Relaxed structures from a DFT study of C on Si's site next to F on O's site in SiO2 (P3221)

They can include metastable forms, forms that only their symmetry keeps from distorting, and reference structures, such as a clean host or a free molecule. Many lattices were held, and may come from another functional. Learned potentials proposed many of the starting structures, and made any amorphous part.

A supercell with the defect (1 C, 1 F, 47 O and 23 Si atoms, net moment 1 μB), relaxed in HSE06:
72
Lattice="0 -8.5203 -5.416 0 8.5203 -5.416 9.8384 0 -5.416" pbc="T T T"
O 8.237 0.614 -13.83
O 9.001 3.059 -13.407
O 6.346 -1.144 -13.344
Si 7.27 -0.005 -12.692
Si 9.789 4.243 -12.667
Si 9.622 -4.338 -12.631
O 6.291 1.114 -12.07
O 8.755 5.31 -12.035
O 8.77 -3.171 -11.93
O 8.176 -0.64 -11.519
O 5.68 3.603 -11.489
O 3.14 -0.64 -11.416
Si 6.22 2.213 -10.891
Si 8.673 6.425 -10.869
Si 3.715 -2.013 -10.806
Si 8.668 -2.006 -10.822
O 7.7 2.418 -10.304
O 7.654 -5.986 -10.154
O 5.169 -1.742 -10.171
F 2.949 2.68 -10.133
O 7.636 -2.468 -9.676
O 5.261 1.71 -9.688
O 7.641 5.934 -9.734
O 2.743 -2.563 -9.643
Si 8.751 -6.56 -9.133
Si 8.661 1.998 -9.084
Si 6.215 6.246 -9.064
Si 1.291 -2.322 -8.989
Si 6.19 -2.223 -9.018
Si 3.834 2.02 -9.014
O 3.178 0.663 -8.473
O 8.174 0.642 -8.371
O 5.668 4.896 -8.38
O 5.69 -3.588 -8.335
O 0.841 -3.676 -8.239
O 8.634 3.207 -8.02
O 3.819 -5.35 -7.897
O 1.36 -1.133 -7.9
O 6.274 -1.088 -7.878
O 3.901 3.072 -7.803
Si 2.301 0.014 -7.281
Si 4.745 -4.244 -7.204
Si 7.251 0.002 -7.212
Si 4.781 4.271 -7.189
O 1.365 1.127 -6.591
O 3.823 5.401 -6.561
O 1.426 -7.238 -6.498
O 3.799 -3.137 -6.521
O 6.333 1.137 -6.535
O 3.292 -0.594 -6.162
O 0.551 -5.211 -6.067
O 8.189 -0.698 -6.097
O 0.835 3.633 -6.049
O 5.716 3.657 -6.028
C 0.448 -6.56 -5.882
Si 3.761 -1.949 -5.432
Si 1.314 2.234 -5.418
Si 6.213 2.264 -5.389
O 5.225 -1.739 -4.801
O 2.767 2.439 -4.771
O 0.267 -1.74 -4.739
O 0.269 6.616 -4.75
O 0.265 -6.909 -4.577
O 0.303 1.759 -4.252
O 2.758 -2.322 -4.232
O 5.208 1.747 -4.238
Si 1.301 -2.153 -3.576
Si 3.759 2.002 -3.58
O 0.901 -3.555 -2.908
O 3.242 0.66 -2.859
O 1.292 -1.013 -2.431
Si 2.255 0.071 -1.726

A supercell with the defect (1 C, 1 F, 47 O and 23 Si atoms, net moment 1 μB), relaxed in PBEsol:
72
Lattice="0 -8.5203 -5.416 0 8.5203 -5.416 9.8384 0 -5.416" pbc="T T T"
O 8.215 0.575 -13.863
O 8.984 3.022 -13.374
O 6.319 -1.179 -13.302
Si 7.248 -0.006 -12.69
Si 9.775 4.241 -12.667
Si 9.596 -4.336 -12.635
O 6.255 1.135 -12.098
O 8.731 5.329 -12.06
O 8.745 -3.136 -11.963
O 8.169 -0.595 -11.487
O 5.681 3.638 -11.457
O 3.135 -0.607 -11.382
Si 6.225 2.223 -10.89
Si 8.683 6.434 -10.865
Si 3.724 -2.002 -10.803
Si 8.681 -1.983 -10.823
O 7.733 2.414 -10.339
O 7.675 -5.963 -10.177
O 5.207 -1.737 -10.203
F 2.96 2.671 -10.157
O 5.289 1.701 -9.66
O 7.68 5.918 -9.697
O 2.78 -2.571 -9.609
O 7.678 -2.471 -9.644
Si 8.749 -6.578 -9.138
Si 8.664 1.983 -9.084
Si 6.224 6.228 -9.06
Si 1.301 -2.334 -8.985
Si 6.202 -2.237 -9.019
Si 3.833 2.005 -9.014
O 3.172 0.627 -8.496
O 5.69 -3.628 -8.368
O 8.167 0.603 -8.397
O 5.653 4.856 -8.412
O 0.835 -3.713 -8.264
O 8.588 3.193 -8.003
O 3.799 -5.38 -7.86
O 1.337 -1.156 -7.865
O 6.246 -1.114 -7.848
O 3.861 3.051 -7.779
Si 2.288 0.014 -7.274
Si 4.739 -4.244 -7.204
Si 7.236 -0.001 -7.209
Si 4.755 4.27 -7.193
O 1.34 1.151 -6.611
O 6.306 1.16 -6.564
O 3.791 5.425 -6.59
O 1.423 -7.197 -6.542
O 3.784 -3.11 -6.55
O 8.179 -0.669 -6.063
O 3.289 -0.557 -6.127
O 0.521 -5.189 -6.034
O 0.829 3.669 -6.02
O 5.697 3.689 -6.004
C 0.439 -6.553 -5.886
Si 3.777 -1.935 -5.429
Si 1.321 2.25 -5.413
Si 6.213 2.278 -5.391
O 0.31 -1.724 -4.774
O 5.267 -1.728 -4.827
O 2.798 2.456 -4.793
O 0.307 6.627 -4.778
O 0.281 -6.937 -4.578
O 2.799 -2.333 -4.198
O 5.237 1.732 -4.213
O 0.335 1.755 -4.218
Si 1.314 -2.165 -3.577
Si 3.766 1.987 -3.577
O 0.89 -3.59 -2.945
O 3.234 0.619 -2.891
O 1.268 -1.042 -2.399
Si 2.245 0.067 -1.726

A supercell with the defect (1 C, 1 F, 47 O and 23 Si atoms, net moment 1 μB), relaxed in RPBE:
72
Lattice="0 -8.5203 -5.416 0 8.5203 -5.416 9.8384 0 -5.416" pbc="T T T"
O 8.211 0.549 -13.871
O 6.295 -1.192 -13.286
O 8.949 3.009 -13.348
Si 7.236 -0.012 -12.685
Si 9.758 4.238 -12.669
Si 9.6 -4.336 -12.634
O 6.24 1.143 -12.105
O 8.714 5.342 -12.073
O 8.736 -3.126 -11.981
O 8.161 -0.584 -11.47
O 3.15 -0.586 -11.376
O 5.687 3.658 -11.449
Si 6.226 2.231 -10.889
Si 8.683 6.442 -10.864
Si 3.735 -1.993 -10.806
Si 8.687 -1.982 -10.823
O 7.743 2.424 -10.346
O 7.684 -5.966 -10.184
O 5.232 -1.734 -10.221
F 2.974 2.714 -10.154
O 0.305 1.584 -9.967
O 5.295 1.698 -9.653
O 7.694 5.913 -9.681
O 2.798 -2.567 -9.6
O 7.701 -2.49 -9.629
Si 8.748 -6.588 -9.129
Si 8.667 1.977 -9.083
Si 6.224 6.22 -9.059
Si 1.307 -2.337 -8.989
Si 6.211 -2.251 -9.022
Si 3.831 2.008 -9.011
O 3.16 0.62 -8.515
O 5.686 -3.652 -8.387
O 8.167 0.586 -8.407
O 5.648 4.836 -8.427
O 0.842 -3.729 -8.279
O 8.582 3.182 -7.989
O 1.319 -1.161 -7.855
O 3.786 -5.401 -7.841
O 6.233 -1.129 -7.84
O 3.85 3.036 -7.753
Si 2.279 0.017 -7.277
Si 4.731 -4.249 -7.206
Si 7.224 -0.003 -7.211
Si 4.75 4.27 -7.19
O 1.419 -7.191 -6.558
O 3.767 -3.106 -6.565
O 1.326 1.163 -6.624
O 6.287 1.169 -6.583
O 3.777 5.433 -6.602
O 3.286 -0.543 -6.12
O 0.538 -5.167 -6.015
O 8.172 -0.651 -6.049
O 0.822 3.688 -6.01
O 5.702 3.708 -5.992
C 0.442 -6.545 -5.873
Si 3.777 -1.934 -5.432
Si 1.321 2.259 -5.414
Si 6.213 2.282 -5.393
O 0.329 -1.718 -4.789
O 5.278 -1.724 -4.84
O 2.807 2.472 -4.802
O 0.322 6.636 -4.793
O 2.813 -2.352 -4.189
O 0.345 1.745 -4.21
O 5.243 1.721 -4.208
Si 1.317 -2.185 -3.58
Si 3.763 1.978 -3.58
O 0.878 -3.623 -2.971
O 3.223 0.594 -2.918
O 1.26 -1.071 -2.381
Si 2.24 0.058 -1.73

A supercell with the defect (1 C, 1 F, 47 O and 23 Si atoms, net moment 1 μB), relaxed in r2SCAN:
72
Lattice="0 -8.5203 -5.416 0 8.5203 -5.416 9.8384 0 -5.416" pbc="T T T"
O 8.224 0.599 -13.841
O 8.982 3.047 -13.392
O 6.336 -1.159 -13.323
Si 7.261 -0.006 -12.688
Si 9.775 4.243 -12.666
Si 9.612 -4.334 -12.634
O 6.278 1.123 -12.075
O 8.744 5.322 -12.042
O 8.76 -3.154 -11.946
O 8.174 -0.621 -11.504
O 5.681 3.616 -11.477
O 3.142 -0.626 -11.407
Si 6.225 2.219 -10.888
Si 8.678 6.434 -10.866
Si 3.721 -2.006 -10.807
Si 8.677 -1.995 -10.823
O 7.715 2.418 -10.317
O 7.661 -5.985 -10.167
O 5.188 -1.747 -10.187
F 2.953 2.648 -10.152
O 7.657 -2.465 -9.663
O 5.278 1.712 -9.671
O 7.66 5.936 -9.715
O 2.759 -2.558 -9.631
Si 8.747 -6.566 -9.132
Si 8.664 1.992 -9.084
Si 6.221 6.239 -9.059
Si 1.296 -2.324 -8.99
Si 6.198 -2.231 -9.02
Si 3.835 2.007 -9.014
O 3.185 0.643 -8.473
O 8.167 0.629 -8.381
O 5.664 4.881 -8.391
O 0.833 -3.687 -8.255
O 5.69 -3.604 -8.349
O 8.621 3.198 -8.01
O 3.814 -5.362 -7.883
O 1.352 -1.142 -7.887
O 6.264 -1.1 -7.869
O 3.879 3.07 -7.805
Si 2.297 0.012 -7.274
Si 4.744 -4.244 -7.205
Si 7.242 0.001 -7.213
Si 4.766 4.27 -7.194
O 1.359 1.138 -6.599
O 3.81 5.411 -6.573
O 1.416 -7.228 -6.519
O 3.799 -3.124 -6.532
O 6.318 1.144 -6.548
O 0.544 -5.195 -6.056
O 8.182 -0.683 -6.085
O 3.285 -0.583 -6.141
O 0.825 3.645 -6.039
O 5.701 3.664 -6.022
C 0.439 -6.555 -5.882
Si 3.769 -1.946 -5.427
Si 1.316 2.242 -5.417
Si 6.21 2.268 -5.391
O 0.29 -1.738 -4.756
O 5.243 -1.739 -4.808
O 2.778 2.448 -4.781
O 0.287 6.623 -4.765
O 0.274 -6.912 -4.568
O 2.777 -2.332 -4.215
O 5.217 1.743 -4.228
O 0.316 1.759 -4.239
Si 1.308 -2.163 -3.577
Si 3.759 1.997 -3.58
O 0.888 -3.57 -2.922
O 3.231 0.647 -2.876
O 1.286 -1.031 -2.418
Si 2.25 0.067 -1.728
